Relaxed point defects in CuAsO2 (Pbcm)

Each is one defect in a periodic cell, named by the atoms that it adds and removes. Nearby atoms may have rearranged, and its site needn't be the most stable one. Unless it was free, the lattice is the bulk crystal's, which may come from another functional.

One O vacancy (As16Cu16O31, charge +2), relaxed in r2SCAN+rVV10:
63
Lattice="-9.0159 0 -5.3793 -9.0159 0 5.3793 0 9.1625 -5.3793" pbc="T T T"
O -10.35 6.87 -8.075
Cu -4.528 9.12 -8.043
O -10.342 4.574 -6.767
As -11.311 6.08 -6.746
As -6.829 6.111 -6.726
Cu -9.043 4.541 -5.414
Cu -13.536 4.635 -5.372
Cu -4.565 4.561 -5.364
O -10.346 6.806 -5.389
O -14.881 6.874 -5.379
O -5.865 6.871 -5.372
Cu -4.522 9.109 -5.388
Cu -9.046 0.035 -5.348
As -6.608 3.167 -4.068
O -7.742 4.529 -4.099
As -11.278 7.63 -4.054
O -10.281 9.111 -4.071
O -5.848 9.128 -4.062
O -10.345 0.01 -3.997
As -11.25 3.066 -4.044
O -3.283 4.518 -3.996
O -12.205 4.571 -4.045
As -15.845 7.633 -4.024
As -6.834 7.624 -4.032
As -2.296 7.666 -4.019
O -14.845 9.118 -4.024
Cu -4.76 4.373 -2.804
Cu -8.997 0.05 -2.69
O -12.219 2.318 -2.694
O -3.203 2.262 -2.694
O -7.457 2.374 -2.699
Cu -9.01 4.543 -2.699
Cu -13.541 4.624 -2.716
O -14.884 6.874 -2.685
O -10.338 6.87 -2.697
O -5.858 6.872 -2.686
Cu -13.778 0.207 -2.576
O -12.303 0.064 -1.386
O -7.663 0.081 -1.385
As -11.267 1.524 -1.36
O -14.843 4.629 -1.355
O -3.192 0.012 -1.337
As -15.628 1.412 -1.313
As -6.602 1.507 -1.326
As -2.235 1.515 -1.343
O -10.279 4.633 -1.313
O -5.845 4.616 -1.317
As -11.277 6.113 -1.337
As -6.832 6.119 -1.338
Cu -13.583 0.024 -0.016
Cu -8.969 0.049 -0.029
O -12.213 2.292 -0.005
O -7.578 2.289 0
O -3.193 2.294 -0.005
Cu -8.967 4.534 0.025
O -10.35 6.946 -0.003
As -11.265 3.057 1.349
As -6.6 3.074 1.324
O -7.659 4.502 1.381
Cu -9.009 0.027 2.694
O -7.457 2.216 2.703
Cu -8.993 4.534 2.687
O -7.744 0.047 4.096

One O vacancy (As16Cu16O31, charge +1, atomic moments summing to 0.9 μB), loosely relaxed in r2SCAN+rVV10:
63
Lattice="-9.0159 0 -5.3793 -9.0159 0 5.3793 0 9.1625 -5.3793" pbc="T T T"
O -10.363 9.156 -9.371
O -10.38 6.871 -8.074
Cu -4.526 9.129 -8.039
O -10.361 4.59 -6.772
As -11.339 6.088 -6.74
As -6.836 6.101 -6.73
Cu -9.04 4.542 -5.446
Cu -4.558 4.548 -5.383
Cu -13.492 4.633 -5.385
O -10.37 6.831 -5.393
O -14.887 6.89 -5.378
O -5.874 6.854 -5.375
Cu -4.478 9.108 -5.379
Cu -9.04 0.04 -5.315
As -6.603 3.096 -4.076
O -7.733 4.48 -4.139
O -5.832 9.12 -4.077
As -11.222 3.059 -4.041
O -3.268 4.523 -4.014
O -12.185 4.558 -4.034
As -15.852 7.642 -4.024
As -11.283 7.645 -4.04
As -6.823 7.632 -4.033
As -2.324 7.658 -4.027
O -14.851 9.124 -4.012
O -10.267 9.112 -4.04
Cu -4.781 4.319 -2.835
Cu -9.013 0.042 -2.676
O -12.188 2.303 -2.693
O -7.537 2.32 -2.713
O -3.176 2.278 -2.695
Cu -8.982 4.531 -2.72
Cu -13.538 4.616 -2.723
O -14.892 6.873 -2.687
O -10.341 6.87 -2.695
O -5.856 6.873 -2.686
Cu -13.798 0.267 -2.548
O -3.171 0.023 -1.351
O -12.284 0.059 -1.372
O -7.668 0.061 -1.367
As -11.241 1.505 -1.352
O -14.85 4.62 -1.371
As -15.618 1.483 -1.301
As -6.64 1.517 -1.338
As -2.208 1.522 -1.349
O -10.265 4.631 -1.341
O -5.831 4.624 -1.304
As -11.282 6.098 -1.347
As -6.822 6.112 -1.339
Cu -13.575 0.032 -0.002
Cu -8.96 0.032 0
O -12.184 2.29 -0.004
O -7.62 2.289 0.002
O -3.167 2.291 -0.004
Cu -8.958 4.549 -0.002
O -10.371 6.919 0.004
As -11.242 3.076 1.345
As -6.639 3.063 1.34
O -7.665 4.521 1.366
Cu -8.982 0.048 2.718
O -7.536 2.267 2.717
Cu -9.011 4.541 2.673
O -7.734 0.1 4.138

One Cu vacancy (As16Cu15O32, charge -1), loosely relaxed in r2SCAN+rVV10:
63
Lattice="-9.0159 0 -5.3793 -9.0159 0 5.3793 0 9.1625 -5.3793" pbc="T T T"
O -10.361 9.119 -9.393
O -10.354 6.861 -8.06
O -10.324 4.534 -6.771
As -11.26 5.984 -6.703
As -6.894 6.003 -6.7
Cu -9.055 0.041 -5.368
O -7.725 2.318 -5.388
Cu -13.502 4.627 -5.38
O -14.912 6.826 -5.361
O -10.306 6.845 -5.378
O -5.904 6.818 -5.384
Cu -8.977 9.124 -5.4
As -11.135 3.161 -4.063
As -6.773 3.182 -4.064
As -11.29 7.611 -4.082
O -10.308 9.106 -4.064
O -5.83 9.086 -4.054
O -12.188 4.604 -4.029
O -7.706 4.634 -3.998
O -3.192 4.567 -4.048
As -15.862 7.615 -4.021
As -6.833 7.604 -4.036
As -2.319 7.619 -3.992
O -14.817 9.061 -4.015
Cu -9.085 4.624 -2.761
Cu -9.019 0.003 -2.694
O -7.679 2.306 -2.707
O -3.142 2.303 -2.711
O -12.076 2.365 -2.716
Cu -13.523 4.586 -2.692
Cu -4.507 4.587 -2.693
O -14.97 6.8 -2.667
O -10.37 6.885 -2.68
O -5.873 6.864 -2.672
Cu -13.504 9.154 -2.681
Cu -17.958 4.539 -2.627
O -7.675 0.046 -1.377
O -12.232 0.105 -1.367
As -11.185 1.549 -1.362
As -6.7 1.545 -1.398
O -14.857 4.561 -1.355
O -3.186 0.081 -1.331
As -15.758 1.552 -1.305
As -2.181 1.561 -1.348
O -10.342 4.641 -1.344
O -5.821 4.599 -1.337
As -11.34 6.118 -1.342
As -6.838 6.062 -1.347
Cu -13.525 0.003 -0.002
Cu -4.508 0.004 -0.002
O -12.134 2.339 -0.022
O -7.642 2.283 -0.017
O -3.11 2.349 -0.001
Cu -13.543 4.534 -0.004
Cu -9.015 4.58 -0.005
O -10.39 6.88 0.009
As -6.689 3.045 1.331
As -11.191 3.103 1.343
O -7.687 4.523 1.334
Cu -9.015 0.005 2.685
Cu -4.528 0.016 2.677
O -7.658 2.28 2.671
O -7.723 0.057 4.056

One As vacancy (As15Cu16O32, charge -3), loosely relaxed in r2SCAN+rVV10:
63
Lattice="-9.0159 0 -5.3793 -9.0159 0 5.3793 0 9.1625 -5.3793" pbc="T T T"
O -10.573 9.087 -9.413
O -10.435 6.861 -8.076
Cu -9.203 9.147 -8.116
O -10.219 4.624 -6.691
As -11.267 6.009 -6.679
As -6.838 5.998 -6.746
O -8.327 2.484 -5.665
O -14.864 6.808 -5.358
O -5.962 6.876 -5.43
O -10.38 6.99 -5.415
Cu -8.875 9.003 -5.356
Cu -4.605 9.135 -5.367
Cu -8.186 4.312 -5.273
Cu -13.415 4.635 -5.342
Cu -0.187 9.148 -5.326
As -11.023 3.167 -4.034
O -12.056 4.627 -4.034
O -3.192 4.554 -4.031
O -7.876 5.688 -4.043
As -7.015 7.491 -4.03
As -2.442 7.533 -4.038
As -15.837 7.568 -4.035
As -11.316 7.71 -4.031
O -5.858 9.043 -4.029
O -14.902 9.087 -4.037
O -10.291 9.16 -4.034
Cu -8.085 4.254 -2.882
Cu -4.615 0.056 -2.661
O -3.096 2.334 -2.686
O -12.003 2.391 -2.695
Cu -4.511 4.529 -2.694
Cu -13.411 4.634 -2.718
O -14.86 6.814 -2.711
O -10.374 6.987 -2.656
Cu -8.865 9.014 -2.718
Cu -4.602 9.138 -2.695
Cu -17.89 4.545 -2.61
O -5.962 6.867 -2.636
O -8.259 2.456 -2.442
As -6.981 1.663 -1.591
O -7.773 0.034 -1.525
O -12.318 0.121 -1.365
O -14.754 4.579 -1.397
O -10.221 4.617 -1.381
As -11.261 6.004 -1.392
O -3.308 0.118 -1.321
As -11.181 1.498 -1.349
As -2.164 1.489 -1.341
O -5.74 4.576 -1.285
As -6.846 5.991 -1.322
As -16.027 1.694 -1.081
Cu -8.857 4.537 -0.106
Cu -13.624 0.054 -0.025
O -12.111 2.337 0.001
O -2.978 2.39 0.004
Cu -13.525 4.53 0.011
O -10.429 6.865 0.004
O -7.651 2.116 0.068
As -6.66 2.885 1.342
As -11.161 3.1 1.348
O -7.634 4.413 1.34
O -7.647 2.123 2.619
O -7.778 0.052 4.221

One As vacancy (As15Cu16O32, charge -2, atomic moments summing to 1 μB), loosely relaxed in r2SCAN+rVV10:
63
Lattice="-9.0159 0 -5.3793 -9.0159 0 5.3793 0 9.1625 -5.3793" pbc="T T T"
O -10.563 9.083 -9.406
O -10.406 6.843 -8.09
As -6.807 6.039 -6.76
O -10.175 4.626 -6.716
As -11.25 6.027 -6.694
O -8.351 2.588 -5.585
Cu -8.619 4.522 -5.411
O -14.879 6.818 -5.37
O -10.324 6.933 -5.412
O -5.929 6.916 -5.444
Cu -9.192 0.071 -5.302
Cu -13.421 4.609 -5.342
Cu -8.784 9.029 -5.344
Cu -4.647 9.131 -5.349
O -7.73 5.534 -4.109
As -2.411 7.52 -4.06
As -11.066 3.14 -3.999
O -3.169 4.515 -4.042
O -12.094 4.603 -4.004
As -6.975 7.461 -4.032
As -15.85 7.586 -4.044
As -11.235 7.703 -4.026
O -5.925 9.034 -4.011
O -14.896 9.087 -4.034
O -10.174 9.132 -4.026
Cu -8.237 4.26 -2.88
Cu -9.193 0.034 -2.729
Cu -4.617 0.049 -2.654
O -3.093 2.307 -2.676
O -12.043 2.356 -2.672
Cu -4.486 4.514 -2.704
Cu -13.454 4.593 -2.69
O -14.859 6.814 -2.725
O -10.308 6.943 -2.673
Cu -8.803 9.084 -2.669
Cu -4.647 9.118 -2.681
O -5.933 6.861 -2.648
O -8.277 2.44 -2.45
As -6.976 1.689 -1.592
O -7.739 0.04 -1.536
O -12.333 0.065 -1.374
As -11.205 1.446 -1.351
O -14.787 4.586 -1.352
O -10.181 4.591 -1.419
As -11.22 5.987 -1.405
O -3.333 0.097 -1.292
As -2.187 1.464 -1.313
O -5.724 4.572 -1.305
As -6.818 5.987 -1.324
As -16.047 1.825 -1.017
Cu -8.848 4.528 -0.114
Cu -13.633 0.048 -0.028
O -12.12 2.271 0.014
O -3 2.392 0.01
Cu -13.515 4.521 0.018
O -10.391 6.84 -0.004
O -7.665 2.099 0.083
As -11.157 3.048 1.344
O -7.592 4.437 1.294
As -6.665 2.881 1.354
Cu -8.912 4.54 2.642
O -7.683 2.202 2.659
O -7.753 0.15 4.273

One interstitial O atom (As16Cu16O33, charge -2), loosely relaxed in r2SCAN+rVV10:
65
Lattice="-9.0159 0 -5.3793 -9.0159 0 5.3793 0 9.1625 -5.3793" pbc="T T T"
O -10.066 6.877 -8.082
O -10.262 4.614 -6.752
As -11.124 6.174 -6.763
O -12.193 8.935 -6.81
As -6.861 5.949 -6.743
O -7.646 9.012 -6.693
O -3.1 8.947 -6.629
O -7.461 2.252 -5.438
Cu -13.296 5.383 -5.381
O -15.085 7.031 -5.362
O -10.227 7.02 -5.438
Cu -4.544 8.962 -5.391
Cu -9.037 4.289 -5.344
O -5.981 6.711 -5.342
Cu -13.319 8.648 -5.272
As -6.964 7.562 -4.059
O -5.889 8.981 -4.066
O -10.11 0.053 -4.049
O -10.344 3.031 -3.971
As -6.61 2.966 -3.993
As -12.071 3.16 -3.995
O -3.292 4.279 -3.985
O -7.694 4.364 -3.967
O -12.076 5.842 -4.045
As -11.291 7.649 -4.049
As -2.019 7.729 -3.981
As -15.964 7.848 -3.954
O -14.761 9.141 -3.977
Cu -9.526 1.611 -2.775
Cu -13.22 8.787 -2.821
O -7.577 2.042 -2.726
Cu -9.066 4.435 -2.653
Cu -13.279 5.38 -2.687
O -6.041 6.809 -2.676
O -15.02 6.9 -2.677
Cu -4.583 8.953 -2.706
O -12.532 2.029 -2.61
O -3.184 2.027 -2.647
Cu -4.51 4.489 -2.566
O -10.254 7.05 -2.631
O -14.644 4.661 -1.511
As -6.579 1.204 -1.35
As -11.349 1.342 -1.414
As -15.51 1.43 -1.392
O -10.387 4.681 -1.314
As -6.918 6.046 -1.282
As -11.204 6.268 -1.3
As -2.256 1.365 -1.193
O -5.699 4.744 -1.137
Cu -9.22 0.138 -0.31
Cu -13.489 4.451 -0.054
Cu -17.837 0.026 -0.025
O -3.441 1.95 0.026
O -12.201 2.054 0.022
O -7.452 2.154 -0.035
Cu -9.051 4.487 -0.021
O -10.124 6.94 0.028
As -6.549 3.055 1.239
O -10.229 0.085 1.287
O -7.69 4.426 1.263
As -11.264 2.817 1.394
Cu -8.907 0.091 2.576
O -7.38 2.279 2.658
Cu -8.955 4.468 2.66
O -7.607 0.041 3.931

One interstitial Cu atom (As16Cu17O32, charge +1), loosely relaxed in r2SCAN+rVV10:
65
Lattice="-9.0159 0 -5.3793 -9.0159 0 5.3793 0 9.1625 -5.3793" pbc="T T T"
O -10.59 9.06 -9.423
O -10.377 6.833 -8.071
O -3.253 9.15 -6.779
O -10.243 4.584 -6.668
As -11.271 6.041 -6.694
As -6.811 6.068 -6.728
O -12.268 9.152 -6.681
Cu -13.452 4.622 -5.358
O -14.926 6.875 -5.372
O -10.322 6.87 -5.384
O -5.88 6.899 -5.398
Cu -13.594 9.117 -5.353
Cu -4.555 9.103 -5.407
O -7.496 2.419 -5.322
Cu -8.901 4.639 -5.333
Cu -9.161 2.319 -4.048
As -11.35 2.887 -4.04
As -6.43 3.237 -4.036
O -12.097 4.487 -4.038
O -3.114 4.551 -4.038
O -7.501 4.672 -4.04
As -2.403 7.472 -4.043
As -15.908 7.62 -4.038
As -11.304 7.618 -4.042
As -6.846 7.628 -4.033
O -14.944 9.117 -4.039
O -10.347 9.125 -4.039
O -5.855 9.111 -4.038
Cu -9.215 0.022 -2.76
O -7.501 2.427 -2.751
O -12.29 2.23 -2.675
O -3.182 2.303 -2.701
Cu -13.447 4.623 -2.711
Cu -8.899 4.639 -2.745
Cu -4.428 4.617 -2.676
O -14.928 6.874 -2.703
O -10.321 6.867 -2.702
O -5.875 6.894 -2.675
Cu -13.598 9.116 -2.724
Cu -4.555 9.111 -2.672
O -7.85 0.119 -1.474
As -6.698 1.47 -1.377
As -2.27 1.465 -1.378
O -14.763 4.639 -1.361
O -10.242 4.585 -1.411
As -11.27 6.042 -1.389
As -15.715 1.469 -1.324
As -11.282 1.466 -1.326
O -5.747 4.637 -1.332
As -6.81 6.068 -1.347
Cu -9.057 0.043 -0.023
O -3.274 2.228 -0.025
O -12.196 2.302 -0.002
O -7.618 2.258 -0.015
Cu -8.985 4.517 -0.012
Cu -13.446 4.618 -0.015
O -10.373 6.837 -0.014
Cu -0.196 0.018 0.054
As -11.192 3.03 1.337
As -6.664 3.03 1.343
O -7.677 4.495 1.342
Cu -9.052 0.039 2.7
O -7.621 2.261 2.699
Cu -8.984 4.519 2.694
O -7.845 0.114 4.152

One interstitial As atom (As17Cu16O32, charge +3), loosely relaxed in r2SCAN+rVV10:
65
Lattice="-9.0159 0 -5.3793 -9.0159 0 5.3793 0 9.1625 -5.3793" pbc="T T T"
O -10.542 9.019 -9.423
Cu -9.146 8.841 -8.085
O -10.327 6.916 -8.04
O -10.229 4.6 -6.656
As -11.261 6.052 -6.698
As -6.862 6.107 -6.682
Cu -13.643 4.718 -5.387
Cu -4.475 4.656 -5.401
O -14.896 6.752 -5.378
O -10.378 6.888 -5.373
O -5.881 6.926 -5.389
Cu -13.514 9.125 -5.355
O -7.44 2.303 -5.289
Cu -8.886 4.637 -5.332
As -8.723 1.677 -4.038
As -11.396 3.207 -4.041
As -6.252 3.4 -4.037
O -3.144 4.633 -4.036
O -12.343 4.708 -4.036
O -7.496 4.652 -4.038
As -2.397 7.45 -4.045
As -15.822 7.542 -4.039
As -11.376 7.65 -4.042
As -6.85 7.658 -4.034
O -14.861 9.039 -4.041
O -10.426 9.158 -4.041
O -5.864 9.156 -4.035
O -7.433 2.301 -2.787
Cu -8.887 4.637 -2.75
O -12.29 2.395 -2.692
O -3.191 2.399 -2.681
Cu -4.479 4.643 -2.672
Cu -13.641 4.714 -2.681
O -14.894 6.764 -2.697
O -10.375 6.885 -2.714
O -5.885 6.919 -2.681
Cu -13.51 9.125 -2.731
O -7.837 0 -1.39
O -12.261 0.116 -1.363
As -15.679 1.348 -1.398
As -11.296 1.613 -1.371
O -10.232 4.599 -1.428
O -5.88 4.603 -1.426
As -11.261 6.054 -1.388
As -6.868 6.096 -1.391
O -3.251 0.115 -1.336
As -6.658 1.341 -1.303
As -2.285 1.611 -1.324
O -14.895 4.611 -1.264
Cu -9.122 0.049 -0.006
Cu -4.555 0.046 0.007
O -7.582 2.189 -0.018
O -12.204 2.4 -0.014
O -3.281 2.39 -0.002
Cu -8.987 4.449 -0.032
O -10.325 6.917 -0.047
Cu -9.151 8.849 -0.004
As -6.644 3.012 1.34
As -11.209 3.104 1.343
O -7.708 4.431 1.337
Cu -9.118 0.047 2.679
Cu -4.553 0.047 2.677
O -7.588 2.199 2.699
Cu -8.983 4.454 2.707
O -7.837 0.002 4.067

One interstitial As atom (As17Cu16O32, charge +2, atomic moments summing to 0.8 μB), loosely relaxed in r2SCAN+rVV10:
65
Lattice="-9.0159 0 -5.3793 -9.0159 0 5.3793 0 9.1625 -5.3793" pbc="T T T"
O -10.571 8.995 -9.421
O -10.357 6.899 -8.043
Cu -9.173 8.813 -8.036
O -10.234 4.602 -6.665
As -11.279 6.047 -6.697
As -6.872 6.118 -6.686
O -7.803 9.158 -6.749
Cu -4.475 4.659 -5.406
O -14.911 6.794 -5.386
O -10.392 6.892 -5.377
O -5.893 6.929 -5.388
Cu -13.506 9.127 -5.373
O -7.395 2.298 -5.297
Cu -8.887 4.617 -5.345
As -8.714 1.587 -4.037
As -11.367 3.267 -4.039
As -6.288 3.354 -4.037
O -7.512 4.629 -4.039
O -3.148 4.616 -4.037
O -12.387 4.724 -4.036
As -2.436 7.452 -4.043
As -15.828 7.576 -4.036
As -11.382 7.656 -4.042
As -6.858 7.674 -4.037
O -14.833 9.052 -4.039
O -10.418 9.155 -4.041
O -5.866 9.161 -4.036
O -7.392 2.299 -2.778
O -12.254 2.411 -2.695
O -3.179 2.39 -2.679
Cu -8.888 4.619 -2.737
Cu -4.479 4.649 -2.67
Cu -13.67 4.677 -2.678
O -14.905 6.796 -2.688
O -10.39 6.888 -2.71
O -5.898 6.927 -2.685
Cu -13.504 9.129 -2.709
O -12.243 0.119 -1.372
As -15.66 1.345 -1.404
As -11.273 1.615 -1.385
O -10.238 4.602 -1.42
O -5.895 4.623 -1.431
As -11.28 6.05 -1.389
As -6.879 6.115 -1.389
O -3.231 0.12 -1.326
As -6.638 1.34 -1.297
As -2.265 1.618 -1.31
O -14.91 4.622 -1.261
O -7.805 9.158 -1.33
Cu -9.109 0.047 -0.004
Cu -4.544 0.045 0.012
O -7.579 2.21 -0.027
O -12.191 2.389 -0.017
O -3.245 2.409 0.003
Cu -8.981 4.458 -0.032
Cu -4.65 4.697 -0.018
O -10.356 6.901 -0.043
Cu -9.177 8.825 -0.046
As -6.638 3.015 1.339
As -11.206 3.097 1.342
O -7.698 4.441 1.336
Cu -9.11 0.047 2.681
Cu -4.542 0.045 2.672
O -7.584 2.217 2.707
Cu -8.978 4.462 2.704

O in place of one Cu atom (As16Cu15O33, charge -1), loosely relaxed in r2SCAN+rVV10:
64
Lattice="-9.0159 0 -5.3793 -9.0159 0 5.3793 0 9.1625 -5.3793" pbc="T T T"
O -10.313 9.125 -9.445
Cu -9.044 4.766 -8.111
O -10.429 6.874 -8.105
O -10.497 4.67 -6.899
As -6.836 5.963 -6.711
As -11.438 6.28 -6.725
O -9.968 4.112 -5.567
Cu -8.98 0.066 -5.38
O -14.893 6.813 -5.368
O -5.89 6.815 -5.396
O -10.402 6.963 -5.436
Cu -13.538 9.152 -5.397
O -7.612 2.296 -5.303
Cu -13.476 4.687 -5.348
As -11 3.304 -4.204
As -2.331 7.68 -4.104
O -5.882 9.086 -4.074
As -6.648 3.171 -3.991
O -3.121 4.541 -4.018
O -12.166 4.644 -4.039
As -15.836 7.585 -4.014
As -6.842 7.576 -4.044
As -11.316 7.671 -4.012
O -14.793 9.032 -4
O -10.3 9.132 -3.995
O -7.551 4.639 -3.89
Cu -9.07 4.541 -2.806
Cu -9.025 0.061 -2.692
O -7.598 2.308 -2.66
O -3.117 2.271 -2.7
O -12.258 2.419 -2.683
Cu -4.447 4.542 -2.678
O -14.928 6.776 -2.667
O -10.362 6.831 -2.72
O -5.852 6.881 -2.676
Cu -13.486 9.114 -2.661
Cu -13.51 4.089 -2.645
O -12.265 0.082 -1.4
As -11.296 1.61 -1.449
O -10.324 4.6 -1.363
As -6.809 6.045 -1.366
As -11.339 6.056 -1.378
O -7.716 0.078 -1.334
O -3.174 0.052 -1.302
As -6.686 1.538 -1.318
As -2.147 1.518 -1.342
As -15.697 1.607 -1.291
O -14.809 4.524 -1.299
O -5.761 4.602 -1.33
Cu -9.005 0.025 0.022
Cu -4.528 0.014 0.004
O -12.186 2.291 0.014
O -7.634 2.332 0.033
O -3.027 2.345 -0.012
Cu -13.447 4.571 0.003
Cu -8.996 4.571 -0.035
O -10.4 6.862 -0.035
As -11.182 3.027 1.326
O -7.694 4.604 1.334
As -6.702 3.121 1.389
Cu -8.952 0.022 2.698
Cu -4.581 0.041 2.657
O -7.658 2.384 2.739
O -7.651 0.101 4.049

O in place of one Cu atom (As16Cu15O33, charge -3), loosely relaxed in r2SCAN+rVV10:
64
Lattice="-9.0159 0 -5.3793 -9.0159 0 5.3793 0 9.1625 -5.3793" pbc="T T T"
O -10.38 7.381 -8.019
Cu -4.553 9.051 -8.024
O -10.392 4.902 -7.357
As -11.275 6.262 -6.857
O -3.21 9.082 -6.792
As -6.86 5.945 -6.73
O -10.177 3.027 -5.71
Cu -8.928 0.261 -5.447
O -7.494 2.224 -5.361
Cu -13.452 4.62 -5.428
O -10.281 6.833 -5.415
O -5.919 6.756 -5.371
O -14.993 6.929 -5.373
Cu -13.599 9.122 -5.279
As -11.014 3.017 -4.172
O -12.091 4.499 -4.194
O -10.229 0.172 -4.112
As -11.239 7.604 -4.085
As -6.835 7.624 -4.059
As -2.275 7.914 -4.101
O -10.279 9.104 -4.081
As -6.705 3.201 -4.025
O -7.762 4.56 -3.985
O -3.245 4.629 -4.043
As -15.962 7.643 -3.993
O -5.79 9.065 -4.048
O -14.923 9.089 -3.95
Cu -17.838 4.858 -2.875
Cu -9.191 4.466 -2.793
Cu -8.972 0.073 -2.675
O -7.58 2.26 -2.693
Cu -13.359 4.362 -2.732
Cu -4.538 4.686 -2.675
O -15.012 6.834 -2.674
O -5.917 6.847 -2.68
O -10.311 6.855 -2.702
Cu -13.526 0.056 -2.647
O -3.131 2.54 -2.421
O -12.654 2.347 -2.342
As -15.575 1.544 -1.363
As -6.603 1.509 -1.372
O -14.774 4.552 -1.432
O -7.626 0.043 -1.343
As -11.492 1.681 -1.257
O -10.362 4.659 -1.289
O -5.838 4.653 -1.3
As -6.883 6.093 -1.33
As -11.3 6.178 -1.322
O -12.27 0.034 -1.201
As -2.097 1.562 -1.215
Cu -13.499 4.538 -0.062
Cu -8.949 4.541 -0.068
Cu -8.941 0.014 -0.007
Cu -4.457 0.024 -0.007
O -7.556 2.266 0
O -10.346 6.96 0.02
O -3.187 1.896 0.237
O -12.264 2.231 0.318
O -7.528 4.566 1.195
As -6.565 3.068 1.304
As -11.257 3.157 1.524
Cu -9.051 0.146 2.723
O -7.517 2.385 2.681
O -7.607 0.1 3.958

O in place of one As atom (As15Cu16O33, charge +1), loosely relaxed in r2SCAN+rVV10:
64
Lattice="-9.0159 0 -5.3793 -9.0159 0 5.3793 0 9.1625 -5.3793" pbc="T T T"
O -10.361 9.106 -9.433
O -10.252 6.846 -8.073
As -6.845 6.155 -6.778
O -7.658 9.159 -6.767
O -10.111 4.555 -6.706
As -11.139 6.013 -6.701
O -8.361 2.094 -5.551
Cu -9.051 0.121 -5.417
Cu -8.744 4.018 -5.415
O -5.849 6.77 -5.369
O -10.233 6.857 -5.385
O -14.881 6.984 -5.365
Cu -8.893 9.096 -5.366
Cu -4.819 4.456 -5.348
Cu -13.497 4.671 -5.31
As -2.242 7.557 -4.051
As -11.173 3.102 -4.027
O -6.221 3.79 -4.023
O -7.469 4.449 -4.041
O -12.141 4.603 -4.012
O -3.415 4.632 -4.039
As -11.214 7.602 -4.042
As -6.772 7.596 -4.025
As -15.868 7.721 -4.027
O -10.235 9.093 -4.038
O -5.763 9.064 -4.032
Cu -13.543 0.021 -2.65
Cu -9.064 0.148 -2.68
Cu -4.637 0.151 -2.679
O -12.108 2.315 -2.694
O -3.244 2.428 -2.677
Cu -8.765 4.058 -2.683
Cu -17.852 4.548 -2.702
Cu -4.812 4.477 -2.718
Cu -13.507 4.646 -2.723
O -10.225 6.823 -2.72
O -5.842 6.778 -2.684
O -14.89 6.974 -2.69
Cu -8.892 9.084 -2.714
O -8.392 2.125 -2.535
As -6.979 1.688 -1.586
O -14.908 4.645 -1.509
O -3.269 0.122 -1.402
As -2.24 1.577 -1.409
O -10.119 4.547 -1.368
As -11.142 6.009 -1.392
O -12.292 0.108 -1.274
As -11.254 1.556 -1.268
As -6.837 6.161 -1.274
O -7.644 9.136 -1.323
O -5.867 4.661 -1.165
As -15.972 1.662 -1.134
Cu -4.523 0.02 -0.03
Cu -13.654 0.144 0.011
O -7.686 2.25 0.024
O -3.1 2.346 0.006
O -12.26 2.417 -0.006
Cu -8.854 4.554 0.022
O -10.247 6.842 -0.023
As -6.647 2.929 1.336
As -11.343 3.226 1.344
O -7.53 4.504 1.344
O -14.95 0.079 1.357
O -7.676 2.217 2.639

O in place of one As atom (As15Cu16O33, charge -1, atomic moments summing to 1.9 μB), loosely relaxed in r2SCAN+rVV10:
64
Lattice="-9.0159 0 -5.3793 -9.0159 0 5.3793 0 9.1625 -5.3793" pbc="T T T"
O -10.468 9.108 -9.459
Cu -9.131 8.996 -8.053
O -10.319 7.055 -8.009
O -10.103 4.672 -6.752
O -7.689 8.885 -6.786
As -6.67 6.046 -6.688
As -11.218 6.052 -6.749
O -8.324 2.3 -5.607
Cu -13.422 4.533 -5.374
O -5.788 6.89 -5.353
Cu -0.09 9.138 -5.367
Cu -8.873 5.089 -5.25
O -10.298 6.748 -5.315
O -14.745 6.852 -5.308
Cu -8.671 8.773 -5.18
O -7.855 3.511 -4.963
As -11.021 3.087 -4.003
O -12.105 4.518 -4.035
O -3.101 4.516 -3.979
As -15.746 7.563 -3.98
As -6.878 7.56 -4.018
As -2.41 7.614 -4.023
As -11.34 7.668 -4.034
O -14.87 9.112 -3.978
O -10.249 9.056 -4.045
O -5.801 9.153 -4.026
O -7.703 5.783 -3.93
Cu -13.589 0.025 -2.65
Cu -4.528 0.045 -2.653
O -8.483 1.717 -2.698
O -11.969 2.297 -2.661
O -3.068 2.272 -2.655
Cu -13.421 4.536 -2.707
Cu -4.45 4.53 -2.682
O -14.74 6.824 -2.667
Cu -8.848 8.943 -2.705
Cu -8.812 5.157 -2.595
O -10.501 6.927 -2.615
O -5.859 7.022 -2.583
As -7.107 1.468 -1.7
O -10.252 4.635 -1.428
O -3.231 0.043 -1.308
O -12.284 0.05 -1.311
As -11.164 1.443 -1.285
As -2.117 1.438 -1.328
O -14.693 4.573 -1.333
O -5.73 4.631 -1.335
As -11.39 5.999 -1.307
As -6.728 6.107 -1.283
As -15.937 1.642 -1.213
O -7.821 2.077 -0.071
Cu -8.966 4.468 -0.076
Cu -4.53 0.032 0.03
Cu -13.596 0.054 0.026
O -12.101 2.315 0.024
O -2.949 2.314 0.013
O -10.468 6.819 0.037
Cu -13.445 4.484 0.063
As -6.724 2.787 1.175
O -7.61 4.362 1.229
As -11.123 3.027 1.383
O -7.676 2.127 2.578
Cu -8.881 4.494 2.602
O -7.693 0.022 4.165
